Relaxed structures: F-43m GaN(110) on P63/mmc LiO(11-20)

3 cells of GaN(110) on 1 of LiO(11-20), with [1-1-2] along [1-100]; the film is strained by −2.5% and −2.9% in the plane and +1.7% along its normal. The learned potential PET-MAD placed the film on the substrate, for up to three pairs of terminations. DFT then relaxed up to 6 Å on each side of the interface, with the rest of the substrate held and the rest of the film rigid, and the same atoms of each slab alone.

The interface (36 Ga, 44 Li, 36 N and 44 O atoms), relaxed in r2SCAN+rVV10:
160
Lattice="5.3701 0 0 0 7.5624 0 0 0 50.4" pbc="T T F"
Li 3.24 1.89 7.619
Li 2.137 5.669 7.619
O 1.577 1.129 7.67
O 1.579 2.653 7.665
O 3.803 4.911 7.666
O 3.799 6.433 7.661
Li 5.37 0.001 7.827
Li 0.002 3.781 7.829
Li 2.681 0.004 9.135
O 4.364 1.132 9.105
O 4.367 2.649 9.106
Li 2.687 3.78 9.137
O 1.013 4.912 9.103
O 1.008 6.43 9.104
Li 0.817 1.892 9.208
Li 4.557 5.673 9.206
O 1.757 1.125 10.725
Li 3.542 1.89 10.707
O 1.758 2.655 10.724
O 3.617 4.906 10.724
Li 1.828 5.672 10.706
O 3.615 6.437 10.724
Li 5.367 0.002 10.77
Li 5.37 3.781 10.77
Li 2.685 0 12.254
O 4.475 1.121 12.254
Li 0.895 1.891 12.254
O 4.475 2.66 12.254
Li 2.685 3.781 12.254
O 0.895 4.902 12.254
Li 4.475 5.672 12.254
O 0.895 6.441 12.254
Li 0 0 13.804
O 1.79 1.121 13.804
Li 3.58 1.891 13.804
O 1.79 2.66 13.804
Li 0 3.781 13.804
O 3.58 4.902 13.804
Li 1.79 5.672 13.804
O 3.58 6.441 13.804
Li 2.685 0 15.354
O 4.475 1.121 15.354
Li 0.895 1.891 15.354
O 4.475 2.66 15.354
Li 2.685 3.781 15.354
O 0.895 4.902 15.354
Li 4.475 5.672 15.354
O 0.895 6.441 15.354
Li 0 0 16.904
O 1.79 1.121 16.904
Li 3.58 1.891 16.904
O 1.79 2.66 16.904
Li 0 3.781 16.904
O 3.58 4.902 16.904
Li 1.79 5.672 16.904
O 3.58 6.441 16.904
Li 2.685 0 18.455
O 4.475 1.121 18.455
Li 0.895 1.891 18.455
O 4.475 2.66 18.455
Li 2.685 3.781 18.455
O 0.895 4.902 18.455
Li 4.475 5.672 18.455
O 0.895 6.441 18.455
O 1.758 1.137 19.994
Li 3.556 1.91 19.992
O 1.772 2.665 19.953
Li 5.365 3.792 19.991
O 3.612 4.895 19.999
Li 1.816 5.651 20.025
Li 5.362 7.551 20.001
O 3.628 6.42 20.058
Li 2.627 0.044 21.444
O 4.368 1.063 21.535
Li 0.812 1.953 21.481
O 4.42 2.59 21.579
Li 2.679 3.797 21.574
O 0.966 4.939 21.619
Li 4.558 5.602 21.605
O 1.03 6.457 21.601
Li 0.021 0.01 22.898
O 1.738 2.717 22.918
O 1.511 1.248 23.112
Li 3.406 1.81 23.072
O 3.631 4.79 23.051
Li 0.12 3.745 23.172
Li 2.083 5.795 23.327
O 4.064 6.186 23.418
N 3.523 1.577 25.001
N 1.496 6.627 24.979
Ga 1.768 0.907 25.091
N 5.266 4.084 25.084
Ga 3.551 3.426 25.226
Ga 5.137 5.932 25.156
Ga 4.34 0.978 26.626
N 0.786 1.575 26.624
Ga 2.413 6.038 26.594
Ga 0.741 3.481 26.652
N 2.529 4.129 26.656
N 4.227 6.641 26.669
Ga 1.629 0.973 28.261
N 3.444 1.592 28.252
Ga 3.409 3.503 28.281
N 5.22 4.106 28.27
Ga 5.149 6.018 28.267
N 1.594 6.626 28.255
Ga 4.296 0.981 29.872
N 0.743 1.586 29.868
Ga 0.712 3.498 29.878
N 2.523 4.112 29.876
Ga 2.483 6.023 29.864
N 4.297 6.631 29.88
Ga 1.603 0.979 31.486
N 3.418 1.588 31.485
Ga 3.393 3.5 31.486
N 5.208 4.109 31.485
Ga 5.184 6.021 31.486
N 1.628 6.63 31.485
Ga 4.289 0.979 33.102
N 0.733 1.588 33.102
Ga 0.709 3.5 33.102
N 2.523 4.109 33.102
Ga 2.498 6.021 33.102
N 4.313 6.63 33.102
Ga 1.603 0.979 34.719
N 3.418 1.588 34.718
Ga 3.393 3.5 34.719
N 5.208 4.109 34.718
Ga 5.184 6.021 34.719
N 1.628 6.63 34.718
Ga 4.289 0.979 36.335
N 0.733 1.588 36.335
Ga 0.709 3.5 36.335
N 2.523 4.109 36.335
Ga 2.498 6.021 36.335
N 4.313 6.63 36.335
Ga 1.603 0.979 37.951
N 3.418 1.588 37.951
Ga 3.393 3.5 37.951
N 5.208 4.109 37.951
Ga 5.184 6.021 37.951
N 1.628 6.63 37.951
Ga 4.296 0.973 39.544
Ga 0.716 3.494 39.544
Ga 2.506 6.015 39.544
N 0.741 1.582 39.569
N 2.531 4.103 39.569
N 4.321 6.624 39.569
Ga 1.612 0.97 41.217
N 3.414 1.588 41.172
Ga 3.402 3.491 41.217
N 5.204 4.109 41.172
Ga 5.192 6.012 41.217
N 1.624 6.63 41.172
Ga 4.46 0.858 42.594
Ga 0.88 3.378 42.594
Ga 2.67 5.899 42.594
N 0.749 1.576 42.839
N 2.539 4.096 42.839
N 4.329 6.617 42.839

The strained slab of F-43m GaN(110) alone (36 Ga and 36 N atoms), relaxed in r2SCAN+rVV10:
72
Lattice="5.3701 0 0 0 7.5624 0 0 0 32" pbc="T T F"
N 3.434 1.575 7.067
N 5.224 4.096 7.067
N 1.644 6.616 7.067
Ga 1.77 0.86 7.304
Ga 3.56 3.38 7.304
Ga 5.35 5.901 7.304
Ga 4.293 0.973 8.693
N 0.725 1.591 8.733
Ga 0.713 3.494 8.693
N 2.515 4.112 8.734
Ga 2.503 6.015 8.693
N 4.305 6.632 8.734
N 3.422 1.583 10.342
N 5.212 4.104 10.342
N 1.632 6.625 10.343
Ga 1.607 0.975 10.361
Ga 3.397 3.495 10.362
Ga 5.187 6.016 10.362
Ga 4.286 0.979 11.957
N 0.731 1.588 11.963
Ga 0.706 3.5 11.957
N 2.521 4.108 11.963
Ga 2.496 6.02 11.957
N 4.311 6.629 11.963
Ga 1.603 0.978 13.572
N 3.417 1.587 13.572
Ga 3.393 3.499 13.572
N 5.207 4.108 13.572
Ga 5.183 6.02 13.572
N 1.627 6.628 13.572
Ga 4.288 0.978 15.189
N 0.732 1.587 15.188
Ga 0.708 3.499 15.189
N 2.522 4.108 15.188
Ga 2.498 6.02 15.189
N 4.312 6.628 15.188
Ga 1.603 0.978 16.805
N 3.417 1.587 16.805
Ga 3.393 3.499 16.805
N 5.207 4.108 16.805
Ga 5.183 6.02 16.805
N 1.627 6.628 16.805
Ga 4.288 0.978 18.422
N 0.732 1.587 18.421
Ga 0.708 3.499 18.422
N 2.522 4.108 18.421
Ga 2.498 6.02 18.422
N 4.312 6.628 18.421
Ga 1.603 0.978 20.038
N 3.417 1.587 20.038
Ga 3.393 3.499 20.038
N 5.207 4.108 20.038
Ga 5.183 6.02 20.038
N 1.627 6.628 20.038
Ga 4.296 0.972 21.631
Ga 0.716 3.493 21.631
Ga 2.506 6.014 21.631
N 0.74 1.581 21.656
N 2.53 4.102 21.656
N 4.32 6.623 21.656
Ga 1.611 0.969 23.304
N 3.413 1.587 23.259
Ga 3.401 3.49 23.304
N 5.203 4.108 23.259
Ga 5.191 6.011 23.304
N 1.623 6.629 23.259
Ga 4.459 0.856 24.68
Ga 0.879 3.377 24.68
Ga 2.669 5.898 24.68
N 0.748 1.574 24.926
N 2.538 4.095 24.926
N 4.328 6.616 24.926
